Relaxed structures: P21/m ZrTe3(001) on F-43m GaAs(100)

4 cells of ZrTe3(001) on 6 of GaAs(100), with [010] along [01-1]; the film is strained by +1.3% and +0.6% in the plane and −0.1% along its normal. The learned potential PET-MAD placed the film on the substrate, for up to three pairs of terminations. DFT then relaxed up to 6 Å on each side of the interface, with the rest of the substrate held and the rest of the film rigid, and the same atoms of each slab alone.

The interface (48 As, 48 Ga, 48 Te and 16 Zr atoms), relaxed in r2SCAN+rVV10:
160
Lattice="0 7.9899 0 -11.9848 -3.9949 0 0 0 53.76" pbc="T T F"
Ga -7.989 -0.001 6.937
Ga -3.994 3.994 6.937
Ga 0.001 7.989 6.937
As -7.993 -2.287 7.032
As -3.998 1.708 7.032
As -7.996 2.286 7.032
As -0.006 2.286 7.032
As -0.003 5.703 7.032
As -4.001 6.281 7.032
Ga -9.991 -2 8.54
Ga -5.997 -1.999 8.539
Ga -9.992 1.996 8.539
Ga -5.996 1.995 8.54
Ga -2.002 1.996 8.539
Ga -2.001 5.99 8.54
As -9.986 -0.004 9.986
As -5.995 -0.003 9.987
As -1.996 -0.004 9.986
As -9.99 3.992 9.987
As -5.991 3.991 9.986
As -2 3.992 9.987
Ga -7.99 0 11.395
Ga -3.995 0 11.395
Ga 0 0 11.395
Ga -7.99 3.995 11.395
Ga -3.995 3.995 11.395
Ga 0 3.995 11.395
As -7.99 -1.998 12.807
As -7.99 1.998 12.807
As -3.995 1.998 12.807
As 0 1.998 12.807
As -3.995 5.992 12.807
As 0 5.992 12.807
Ga -9.987 -1.998 14.22
Ga -5.992 -1.997 14.22
Ga -9.987 1.997 14.22
Ga -5.992 1.998 14.22
Ga -1.997 1.998 14.22
Ga -1.997 5.992 14.22
As -9.987 0 15.632
As -5.992 0 15.632
As -1.997 0 15.632
As -9.987 3.995 15.632
As -5.992 3.995 15.632
As -1.997 3.995 15.632
Ga -7.99 0 17.044
Ga -3.995 0 17.044
Ga 0 0 17.044
Ga -7.99 3.995 17.044
Ga -3.995 3.995 17.044
Ga 0 3.995 17.044
As -7.99 -1.998 18.457
As -7.99 1.998 18.457
As -3.995 1.998 18.457
As 0 1.998 18.457
As -3.995 5.992 18.457
As 0 5.992 18.457
Ga -9.987 -1.998 19.869
Ga -5.992 -1.997 19.869
Ga -9.987 1.997 19.869
Ga -5.992 1.998 19.869
Ga -1.997 1.998 19.869
Ga -1.997 5.992 19.869
As -9.987 0 21.282
As -5.992 0 21.282
As -1.997 0 21.282
As -9.987 3.995 21.282
As -5.992 3.995 21.282
As -1.997 3.995 21.282
Ga -11.983 -3.995 22.706
Ga -7.99 0.001 22.715
Ga -3.995 0.002 22.689
Ga -7.99 3.996 22.722
Ga -3.997 3.996 22.706
Ga -0.001 3.995 22.688
As -7.992 -1.991 24.134
As -7.991 1.993 24.134
As -3.99 1.987 24.089
As -0.009 2.011 24.088
As -3.991 6.008 24.087
As -0.009 5.98 24.088
Ga -1.999 2.001 25.544
Ga -2 5.995 25.541
Ga -10.025 -1.963 25.556
Ga -5.958 -1.958 25.557
Ga -10.025 1.963 25.556
Ga -5.959 1.967 25.556
As -1.687 0.002 26.952
As -10.302 3.996 27.001
As -5.685 3.998 27.002
As -2.318 3.999 26.952
As -9.817 0 27.054
As -6.172 0.005 27.055
Ga -7.994 3.995 27.171
Ga -3.896 0.006 27.821
Ga -0.108 3.998 27.82
Te -3.557 1.982 29.95
Te -0.446 2.018 29.949
Te -3.556 6.015 29.95
Te -0.447 5.974 29.951
Te -9.526 -1.991 30.14
Te -9.527 1.997 30.144
Te -6.462 1.996 30.147
Te -6.462 -1.991 30.15
Zr -11.007 -0.003 31.734
Zr -4.976 0.007 31.736
Zr -11 3.994 31.719
Zr -4.984 4.002 31.721
Te -1.989 0.002 32.827
Te -2.017 3.996 32.827
Te -8 0.002 32.862
Te -7.999 3.997 32.86
Te -10.995 -1.995 33.915
Te -10.994 2.009 33.913
Te -4.983 2.001 33.916
Te -4.985 5.988 33.914
Zr -7.994 -1.996 35.022
Zr -7.994 1.999 35.022
Zr -2.002 1.999 35.022
Zr -2.002 5.993 35.022
Te -6.585 -0.001 36.698
Te -0.593 -0.001 36.698
Te -6.585 3.994 36.698
Te -0.593 3.994 36.698
Te -9.359 0.005 36.765
Te -3.367 0.005 36.765
Te -9.359 4 36.765
Te -3.367 4 36.765
Te -11.02 -1.977 40.081
Te -11.02 2.018 40.081
Te -5.028 2.018 40.081
Te -5.028 6.013 40.081
Te -7.79 -2.015 40.167
Te -7.79 1.98 40.167
Te -1.797 1.98 40.167
Te -1.797 5.975 40.167
Zr -6.383 -0.006 41.838
Zr -0.39 -0.006 41.838
Zr -6.383 3.989 41.838
Zr -0.39 3.989 41.838
Te -9.386 0.006 42.941
Te -3.394 0.006 42.941
Te -9.386 4.001 42.941
Te -3.394 4 42.941
Te -6.381 -2.001 44.022
Te -6.381 1.994 44.022
Te -0.388 1.994 44.022
Te -0.388 5.989 44.022
Zr -9.384 -1.995 45.126
Zr -9.384 2 45.126
Zr -3.392 2 45.126
Zr -3.392 5.995 45.126
Te -10.755 0.009 46.841
Te -7.988 -0.003 46.809
Te -4.762 0.009 46.841
Te -1.995 -0.003 46.809
Te -10.755 4.004 46.841
Te -7.988 3.992 46.809
Te -4.762 4.004 46.841
Te -1.995 3.992 46.809

The strained slab of P21/m ZrTe3(001) alone (48 Te and 16 Zr atoms), relaxed in r2SCAN+rVV10:
64
Lattice="0 7.9899 0 -11.9848 -3.9949 0 0 0 30.24" pbc="T T F"
Te -9.619 -1.988 6.711
Te -6.375 -2.003 6.714
Te -9.619 2.007 6.711
Te -6.375 1.992 6.714
Te -3.626 2.007 6.711
Te -0.383 1.992 6.714
Te -3.627 6.002 6.711
Te -0.383 5.987 6.714
Zr -10.991 0.002 8.432
Zr -4.999 0.002 8.432
Zr -10.991 3.997 8.432
Zr -4.999 3.997 8.432
Te -7.999 0.002 9.525
Te -2.006 0.002 9.525
Te -7.999 3.997 9.525
Te -2.007 3.997 9.525
Te -10.99 -1.995 10.615
Te -10.99 2 10.615
Te -4.998 2 10.615
Te -4.998 5.995 10.615
Zr -7.999 -1.996 11.706
Zr -7.999 1.999 11.706
Zr -2.007 1.999 11.706
Zr -2.007 5.994 11.706
Te -9.364 0.006 13.449
Te -6.59 0 13.382
Te -3.372 0.006 13.449
Te -0.598 0 13.382
Te -9.364 4.001 13.449
Te -6.59 3.995 13.382
Te -3.372 4.001 13.449
Te -0.598 3.995 13.382
Te -11.025 -1.977 16.765
Te -11.025 2.018 16.765
Te -5.033 2.018 16.765
Te -5.033 6.013 16.765
Te -7.795 -2.014 16.851
Te -7.795 1.981 16.851
Te -1.802 1.981 16.851
Te -1.802 5.976 16.851
Zr -6.388 -0.005 18.522
Zr -0.395 -0.005 18.522
Zr -6.388 3.99 18.522
Zr -0.395 3.99 18.522
Te -9.391 0.006 19.625
Te -3.399 0.006 19.625
Te -9.391 4.001 19.625
Te -3.399 4.001 19.625
Te -6.386 -2.001 20.706
Te -6.386 1.994 20.706
Te -0.393 1.994 20.706
Te -0.393 5.989 20.706
Zr -9.389 -1.994 21.81
Zr -9.389 2.001 21.81
Zr -3.397 2.001 21.81
Zr -3.397 5.996 21.81
Te -10.76 0.009 23.525
Te -7.993 -0.002 23.493
Te -4.767 0.009 23.525
Te -2 -0.002 23.493
Te -10.76 4.004 23.525
Te -7.993 3.993 23.493
Te -4.767 4.004 23.525
Te -2 3.993 23.493

The interface (48 As, 48 Ga, 48 Te and 16 Zr atoms), relaxed in r2SCAN+rVV10:
160
Lattice="0 7.9899 0 -11.9848 -3.9949 0 0 0 56" pbc="T T F"
As -7.987 -2.018 6.83
As -11.982 1.977 6.83
As -3.993 1.977 6.83
Ga -9.488 -2.001 8.616
Ga -6.496 -2.001 8.622
Ga -10.491 1.994 8.622
Ga -5.493 1.994 8.616
Ga -2.501 1.994 8.622
Ga -1.498 5.989 8.616
As -9.986 -0.004 9.943
As -5.993 -0.001 9.942
As -1.997 -0.004 9.943
As -9.988 3.994 9.942
As -5.992 3.991 9.943
As -1.998 3.994 9.942
Ga -7.99 0.022 11.375
Ga -3.996 -0.021 11.374
Ga 0 0.022 11.375
Ga -7.991 3.974 11.374
Ga -3.995 4.017 11.375
Ga -0.001 3.974 11.374
As -7.99 -1.998 12.79
As -7.99 1.998 12.79
As -3.995 1.998 12.79
As 0 1.998 12.79
As -3.995 5.992 12.79
As 0 5.992 12.79
Ga -9.987 -1.998 14.202
Ga -5.992 -1.997 14.202
Ga -9.987 1.997 14.202
Ga -5.992 1.998 14.202
Ga -1.997 1.998 14.202
Ga -1.997 5.992 14.202
As -9.987 0 15.615
As -5.992 0 15.615
As -1.997 0 15.615
As -9.987 3.995 15.615
As -5.992 3.995 15.615
As -1.997 3.995 15.615
Ga -7.99 0 17.027
Ga -3.995 0 17.027
Ga 0 0 17.027
Ga -7.99 3.995 17.027
Ga -3.995 3.995 17.027
Ga 0 3.995 17.027
As -7.99 -1.998 18.44
As -7.99 1.998 18.44
As -3.995 1.998 18.44
As 0 1.998 18.44
As -3.995 5.992 18.44
As 0 5.992 18.44
Ga -9.987 -1.998 19.852
Ga -5.992 -1.997 19.852
Ga -9.987 1.997 19.852
Ga -5.992 1.998 19.852
Ga -1.997 1.998 19.852
Ga -1.997 5.992 19.852
As -9.987 0 21.265
As -5.992 0 21.265
As -1.997 0 21.265
As -9.987 3.995 21.265
As -5.992 3.995 21.265
As -1.997 3.995 21.265
Ga -7.99 0 22.677
Ga -3.995 0 22.677
Ga 0 0 22.677
Ga -7.99 3.995 22.677
Ga -3.995 3.995 22.677
Ga 0 3.995 22.677
As -3.995 5.992 24.043
As -7.937 -2.001 24.084
As -7.992 1.999 24.105
As -3.995 1.997 24.126
As 0 1.999 24.105
As -0.055 5.99 24.085
Ga -9.934 -1.985 25.46
Ga -10.043 2.009 25.46
Ga -5.926 5.949 25.497
Ga -2.065 5.948 25.5
Ga -6.007 2.01 25.567
Ga -1.986 2.012 25.568
As -9.976 0.017 26.896
As -10.001 4.012 26.895
As -5.952 -0.089 26.957
As -2.042 -0.087 26.957
As -5.885 4.037 27.004
As -2.108 4.037 27.009
Ga -3.998 0.903 28.091
Ga -7.961 3.535 28.13
Ga -0.031 3.532 28.132
Ga -7.958 0.514 28.171
Ga -0.034 0.513 28.169
Ga -4.002 3.3 28.619
As -7.431 2.037 29.835
As -0.554 2.032 29.839
As -4.016 4.984 30.412
Te -11.291 0.396 32.219
Te -8.727 4.386 32.214
Te -5.403 0.249 32.288
Te -2.628 0.249 32.282
Te -5.618 4.269 32.426
Te -2.414 4.275 32.426
Te -11.484 -3.678 32.521
Te -8.534 0.308 32.514
Zr -4.012 2.252 34.003
Zr -10.032 -1.659 34.074
Zr -9.979 2.336 34.072
Zr -4.016 6.294 34.057
Te -7.003 2.352 35.144
Te -1.036 2.353 35.146
Te -7.017 -1.677 35.172
Te -1.023 6.316 35.172
Te -4.016 0.308 36.214
Te -4.016 4.28 36.212
Te -10.011 0.34 36.255
Te -10 4.333 36.254
Zr -7.016 0.329 37.341
Zr -1.023 0.329 37.341
Zr -7.016 4.324 37.341
Zr -1.023 4.324 37.341
Te -11.599 -1.67 39.017
Te -5.607 -1.67 39.017
Te -11.599 2.325 39.017
Te -5.607 2.325 39.017
Te -8.381 -1.664 39.084
Te -8.381 2.331 39.084
Te -2.389 2.331 39.084
Te -2.389 6.326 39.084
Te -10.042 0.349 42.4
Te -4.049 0.349 42.4
Te -10.042 4.343 42.4
Te -4.049 4.343 42.4
Te -6.811 0.311 42.486
Te -0.819 0.311 42.486
Te -6.811 4.306 42.486
Te -0.819 4.306 42.486
Zr -11.397 -1.675 44.157
Zr -5.404 -1.675 44.157
Zr -11.397 2.32 44.157
Zr -5.404 2.32 44.157
Te -8.408 -1.663 45.26
Te -8.408 2.332 45.26
Te -2.415 2.332 45.26
Te -2.415 6.326 45.26
Te -11.395 -3.67 46.341
Te -11.395 0.325 46.341
Te -5.402 0.325 46.341
Te -5.402 4.319 46.341
Zr -8.406 0.331 47.445
Zr -2.413 0.331 47.445
Zr -8.406 4.326 47.445
Zr -2.413 4.326 47.445
Te -7.009 -1.672 49.128
Te -7.009 2.323 49.128
Te -1.017 2.323 49.128
Te -1.017 6.318 49.128
Te -9.776 -1.66 49.16
Te -9.776 2.335 49.16
Te -3.784 2.335 49.16
Te -3.784 6.329 49.16
